Relaxed crystal structures

RbFeF4 (P4/mbm), relaxed in r2SCAN:
{"group": "P4/mbm", "cell": {"a": 5.359, "c": 6.428}, "sites": [["Rb", "2c", 0, 0.5, 0.5], ["Fe", "2a", 0, 0, 0], ["F", "4e", 0, 0, 0.2933], ["F", "4g", 0.1879, 0.6879, 0]]}

Rb2KFeF6 (Fm-3m), relaxed in r2SCAN:
{"group": "Fm-3m", "cell": {"a": 8.866}, "sites": [["Rb", "8c", 0.25, 0.25, 0.25], ["K", "4b", 0.5, 0.5, 0.5], ["Fe", "4a", 0, 0, 0], ["F", "24e", 0.2185, 0, 0]]}

RbFeF4 (P4/mmm), relaxed in r2SCAN:
{"group": "P4/mmm", "cell": {"a": 3.882, "c": 6.409}, "sites": [["Rb", "1d", 0.5, 0.5, 0.5], ["Fe", "1a", 0, 0, 0], ["F", "2f", 0, 0.5, 0], ["F", "2g", 0, 0, 0.2942]]}

RbFeAlF7 (P4mm), relaxed in r2SCAN:
{"group": "P4mm", "cell": {"a": 3.762, "c": 10.05}, "sites": [["Rb", "1b", 0.5, 0.5, 0], ["F", "1a", 0, 0, 0.1453], ["Fe", "1a", 0, 0, 0.3328], ["F", "2c", 0.5, 0, 0.3366], ["F", "1a", 0, 0, 0.5295], ["Al", "1a", 0, 0, 0.7047], ["F", "2c", 0.5, 0, 0.7067], ["F", "1a", 0, 0, 0.8791]]}

Rb2FeF6 (I4/mmm), relaxed in r2SCAN:
{"group": "I4/mmm", "cell": {"a": 6.051, "c": 8.194}, "sites": [["Rb", "4d", 0, 0.5, 0.25], ["Fe", "2a", 0, 0, 0], ["F", "4e", 0, 0, 0.2155], ["F", "8h", 0.2118, 0.2118, 0]]}

Rb2FeF6 (I4/mmm), relaxed in r2SCAN:
{"group": "I4/mmm", "cell": {"a": 5.816, "c": 9.033}, "sites": [["Rb", "4d", 0, 0.5, 0.25], ["Fe", "2a", 0, 0, 0], ["F", "4e", 0, 0, 0.2147], ["F", "8h", 0.2173, 0.2173, 0]]}

RbNiFeF7 (P4mm), relaxed in r2SCAN:
{"group": "P4mm", "cell": {"a": 3.835, "c": 9.874}, "sites": [["Rb", "1b", 0.5, 0.5, 0], ["F", "1a", 0, 0, 0.1576], ["Fe", "1a", 0, 0, 0.3457], ["F", "2c", 0.5, 0, 0.3479], ["F", "1a", 0, 0, 0.5412], ["Ni", "1a", 0, 0, 0.7232], ["F", "2c", 0.5, 0, 0.7318], ["F", "1a", 0, 0, 0.9022]]}

RbNiAlF7 (P4mm), relaxed in r2SCAN:
{"group": "P4mm", "cell": {"a": 3.691, "c": 9.82}, "sites": [["Rb", "1b", 0.5, 0.5, 0], ["F", "1a", 0, 0, 0.1347], ["Al", "1a", 0, 0, 0.3137], ["F", "2c", 0.5, 0, 0.3138], ["F", "1a", 0, 0, 0.4954], ["Ni", "1a", 0, 0, 0.6841], ["F", "2c", 0.5, 0, 0.6892], ["F", "1a", 0, 0, 0.8678]]}

RbCuFeF7 (P4mm), relaxed in r2SCAN:
{"group": "P4mm", "cell": {"a": 3.817, "c": 10.064}, "sites": [["Rb", "1b", 0.5, 0.5, 0], ["F", "1a", 0, 0, 0.146], ["Fe", "1a", 0, 0, 0.3317], ["F", "2c", 0.5, 0, 0.3317], ["F", "1a", 0, 0, 0.5213], ["Cu", "1a", 0, 0, 0.7072], ["F", "2c", 0.5, 0, 0.7126], ["F", "1a", 0, 0, 0.8908]]}

RbCuFeF7 (I4mm), relaxed in r2SCAN:
{"group": "I4mm", "cell": {"a": 3.838, "c": 21.447}, "sites": [["Rb", "2a", 0, 0, 0], ["F", "2a", 0, 0, 0.1232], ["Fe", "2a", 0, 0, 0.2077], ["F", "4b", 0, 0.5, 0.2118], ["F", "2a", 0, 0, 0.2971], ["Cu", "2a", 0, 0, 0.3837], ["F", "4b", 0, 0.5, 0.3877], ["F", "2a", 0, 0, 0.4723]]}

RbCoFeF7 (P4mm), relaxed in r2SCAN:
{"group": "P4mm", "cell": {"a": 3.863, "c": 10.093}, "sites": [["Rb", "1b", 0.5, 0.5, 0], ["F", "1a", 0, 0, 0.1458], ["Fe", "1a", 0, 0, 0.3308], ["F", "2c", 0.5, 0, 0.3332], ["F", "1a", 0, 0, 0.524], ["Co", "1a", 0, 0, 0.708], ["F", "2c", 0.5, 0, 0.714], ["F", "1a", 0, 0, 0.8901]]}

Rb2NaFeF6 (Fm-3m), relaxed in r2SCAN:
{"group": "Fm-3m", "cell": {"a": 8.438}, "sites": [["Rb", "8c", 0.25, 0.25, 0.25], ["Na", "4b", 0.5, 0.5, 0.5], ["Fe", "4a", 0, 0, 0], ["F", "24e", 0.2305, 0, 0]]}
